Relaxed structures: C2/c LuNbO4(010) on Cmcm CsCuO(100)

2 cells of LuNbO4(010) on 1 of CsCuO(100), with [001] along [001]; the film is strained by +2.0% and −4.7% in the plane and +1.1% along its normal. The learned potential PET-MAD placed the film on the substrate, for up to three pairs of terminations. DFT then relaxed up to 6 Å on each side of the interface, with the rest of the substrate held and the rest of the film rigid, and the same atoms of each slab alone.

The interface (16 Cs, 16 Cu, 16 Lu, 16 Nb and 80 O atoms), relaxed in r2SCAN+rVV10:
144
Lattice="4.9161 0 0 0 10.2176 0 0 0 57.6" pbc="T T F"
Cs 1.233 2.037 6.561
Cs 3.693 8.2 6.566
O 3.677 3.778 6.718
Cu 2.45 5.121 6.71
Cu 4.91 5.117 6.71
O 1.221 6.461 6.717
Cu 0 0.002 9.499
Cu 2.457 0.006 9.499
O 1.227 1.343 9.493
O 3.684 8.884 9.5
Cs 3.691 3.24 9.641
Cs 1.236 6.99 9.645
Cs 1.229 1.838 12.6
O 3.687 3.764 12.6
Cu 0 5.109 12.6
Cu 2.458 5.109 12.6
O 1.229 6.453 12.6
Cs 3.687 8.38 12.6
Cu 0 0 15.604
Cu 2.458 0 15.604
O 1.229 1.344 15.604
Cs 3.687 3.271 15.604
Cs 1.229 6.947 15.604
O 3.687 8.873 15.604
Cs 1.229 1.838 18.607
O 3.687 3.764 18.607
Cu 0 5.109 18.607
Cu 2.458 5.109 18.607
O 1.229 6.453 18.607
Cs 3.687 8.38 18.607
Cu 0 0 21.61
Cu 2.458 0 21.61
O 1.229 1.344 21.61
Cs 3.687 3.271 21.61
Cs 1.229 6.947 21.61
O 3.687 8.873 21.61
Cs 1.225 1.772 24.576
O 3.71 3.796 24.628
Cu 0.028 5.118 24.628
Cu 2.485 5.132 24.626
O 1.252 6.461 24.631
Cs 3.732 8.43 24.579
O 4.401 0.498 26.556
Cs 3.352 3.059 27.513
Cs 1.043 6.708 27.657
Cu 3.21 9.936 27.67
Cu 0.74 10.049 27.653
O 1.953 9.213 28.755
O 2.643 1.334 30.085
O 0.068 3.156 30.057
O 2.733 5.826 30.058
O 0.012 7.882 30.123
Lu 1.472 9.593 30.752
Nb 3.939 2.029 31.13
Nb 3.783 6.946 31.15
Lu 1.433 4.448 31.179
O 4.892 0.532 31.774
O 2.732 8.329 31.93
O 4.891 5.666 32.056
O 2.869 3.266 32.153
O 2.446 0.668 32.711
O 0.406 3.122 32.745
O 0.301 8.229 32.74
O 2.437 5.793 32.759
Nb 1.494 1.914 33.699
Nb 1.394 7.07 33.682
Lu 3.877 9.588 33.695
Lu 3.898 4.483 33.785
O 0.171 0.995 34.643
O 0.195 6.111 34.738
O 2.69 7.973 34.678
O 2.693 2.851 34.765
O 2.695 0.267 35.454
O 0.192 3.587 35.453
O 2.695 5.376 35.454
O 0.192 8.695 35.453
Lu 3.902 1.926 36.398
Lu 3.902 7.035 36.398
Nb 1.443 4.481 36.502
Nb 1.443 9.59 36.502
O 0.43 0.636 37.448
O 2.463 3.221 37.446
O 0.43 5.745 37.448
O 2.463 8.329 37.446
O 2.889 0.635 38.114
O 0.004 3.22 38.114
O 2.889 5.744 38.114
O 0.004 8.329 38.114
Nb 3.901 4.48 39.06
Nb 3.901 9.588 39.06
Lu 1.444 1.927 39.164
Lu 1.444 7.036 39.164
O 0.238 0.267 40.106
O 2.649 3.585 40.109
O 0.238 5.376 40.106
O 2.649 8.694 40.109
O 2.65 1.032 40.865
O 0.237 2.822 40.867
O 2.65 6.141 40.865
O 0.237 7.931 40.867
Lu 1.444 4.481 41.811
Lu 1.444 9.59 41.811
Nb 3.901 1.927 41.915
Nb 3.901 7.036 41.915
O 0.005 0.666 42.859
O 2.888 3.19 42.861
O 0.005 5.775 42.859
O 2.888 8.299 42.861
O 2.462 0.666 43.526
O 0.431 3.19 43.527
O 2.462 5.775 43.526
O 0.431 8.299 43.527
Nb 1.444 1.925 44.473
Nb 1.444 7.034 44.473
Lu 3.902 4.481 44.576
Lu 3.902 9.59 44.576
O 0.191 1.031 45.522
O 2.696 2.821 45.519
O 0.191 6.14 45.522
O 2.696 7.93 45.519
O 2.691 0.28 46.316
O 0.196 3.572 46.316
O 2.691 5.389 46.316
O 0.196 8.681 46.316
Lu 3.9 1.928 47.248
Lu 3.9 7.037 47.248
Nb 1.443 4.483 47.359
Nb 1.443 9.591 47.359
O 0.426 0.656 48.27
O 2.459 3.2 48.271
O 0.426 5.765 48.27
O 2.459 8.309 48.271
O 2.848 0.652 49.038
O 0.037 3.201 49.043
O 2.848 5.761 49.038
O 0.037 8.309 49.043
Lu 1.442 1.927 49.989
Nb 3.898 4.481 49.967
Lu 1.442 7.036 49.989
Nb 3.898 9.589 49.967
O 0.101 0.442 50.958
O 2.772 3.416 50.959
O 0.101 5.551 50.958
O 2.772 8.524 50.959

The strained slab of C2/c LuNbO4(010) alone (16 Lu, 16 Nb and 64 O atoms), relaxed in r2SCAN+rVV10:
96
Lattice="4.9161 0 0 0 10.2176 0 0 0 34.56" pbc="T T F"
O 2.784 0.857 6.872
O 0.138 2.975 6.872
O 2.784 5.966 6.872
O 0.138 8.084 6.872
Lu 1.461 4.47 7.849
Lu 1.461 9.579 7.849
Nb 3.919 1.916 7.852
Nb 3.919 7.025 7.852
O 0.049 0.619 8.773
O 2.874 3.213 8.774
O 0.049 5.727 8.773
O 2.874 8.322 8.774
O 2.47 0.632 9.535
O 0.452 3.201 9.535
O 2.47 5.741 9.535
O 0.452 8.31 9.535
Nb 1.463 1.918 10.456
Lu 3.92 4.472 10.54
Nb 1.463 7.027 10.456
Lu 3.92 9.581 10.54
O 0.204 1.003 11.482
O 2.722 2.832 11.482
O 0.204 6.112 11.482
O 2.722 7.94 11.482
O 2.715 0.258 12.249
O 0.211 3.577 12.247
O 2.715 5.367 12.249
O 0.211 8.686 12.247
Lu 3.922 1.917 13.193
Lu 3.922 7.026 13.193
Nb 1.463 4.472 13.297
Nb 1.463 9.581 13.297
O 0.45 0.626 14.243
O 2.482 3.211 14.241
O 0.45 5.735 14.243
O 2.482 8.32 14.241
O 2.909 0.626 14.909
O 0.024 3.211 14.909
O 2.909 5.735 14.909
O 0.024 8.32 14.909
Nb 3.921 4.47 15.855
Nb 3.921 9.579 15.855
Lu 1.464 1.918 15.958
Lu 1.464 7.026 15.958
O 0.258 0.257 16.901
O 2.669 3.576 16.904
O 0.258 5.366 16.901
O 2.669 8.685 16.904
O 2.669 1.023 17.66
O 0.257 2.812 17.661
O 2.669 6.132 17.66
O 0.257 7.921 17.661
Lu 1.464 4.471 18.606
Lu 1.464 9.58 18.606
Nb 3.921 1.918 18.71
Nb 3.921 7.026 18.71
O 0.024 0.657 19.654
O 2.908 3.181 19.655
O 0.024 5.766 19.654
O 2.908 8.29 19.655
O 2.482 0.656 20.321
O 0.451 3.18 20.322
O 2.482 5.765 20.321
O 0.451 8.289 20.322
Nb 1.463 1.916 21.268
Nb 1.463 7.025 21.268
Lu 3.922 4.472 21.371
Lu 3.922 9.581 21.371
O 0.211 1.022 22.317
O 2.716 2.812 22.314
O 0.211 6.13 22.317
O 2.716 7.921 22.314
O 2.711 0.271 23.111
O 0.215 3.563 23.111
O 2.711 5.38 23.111
O 0.215 8.672 23.111
Lu 3.92 1.919 24.042
Lu 3.92 7.028 24.042
Nb 1.462 4.473 24.154
Nb 1.462 9.582 24.154
O 0.446 0.646 25.064
O 2.479 3.19 25.066
O 0.446 5.755 25.064
O 2.479 8.299 25.066
O 2.867 0.642 25.832
O 0.056 3.191 25.838
O 2.867 5.751 25.832
O 0.056 8.3 25.838
Lu 1.461 1.917 26.784
Nb 3.917 4.471 26.762
Lu 1.461 7.026 26.784
Nb 3.917 9.58 26.762
O 0.121 0.432 27.752
O 2.791 3.406 27.754
O 0.121 5.541 27.752
O 2.791 8.515 27.754
